Relaxed point defects in ScRh6SiAs3 (P-6m2)

Each is one defect in a periodic cell, named by the atoms that it adds and removes. Nearby atoms may have rearranged, and its site needn't be the most stable one. Unless it was free, the lattice is the bulk crystal's, which may come from another functional.

One interstitial H atom (As6HRh12Sc2Si2), relaxed in r2SCAN with the lattice free:
23
Lattice="-3.5964 -6.2359 0 7.1928 0 0 0 0 7.3649" pbc="T T T"
Sc 3.593 -6.055 0.032
Rh -0.004 -5.842 0.032
Rh -1.526 -3.388 0.032
Rh 1.519 -3.388 0.032
Si 3.593 -2.129 0.032
As -0.004 -2.36 1.774
Rh 2.15 -1.252 1.829
Rh 5.036 -1.252 1.829
As -1.559 -5.09 1.883
As 1.552 -5.09 1.883
Rh 3.593 -3.846 2.069
Rh -0.004 -5.789 3.714
H 3.593 -4.464 3.714
Rh -1.387 -3.202 3.714
Rh 1.38 -3.202 3.714
Si 3.593 -1.962 3.714
Sc -0.004 -0.356 3.714
Rh 3.593 -3.846 5.359
As -1.559 -5.09 5.545
As 1.552 -5.09 5.545
Rh 2.15 -1.252 5.599
Rh 5.036 -1.252 5.599
As -0.004 -2.36 5.655
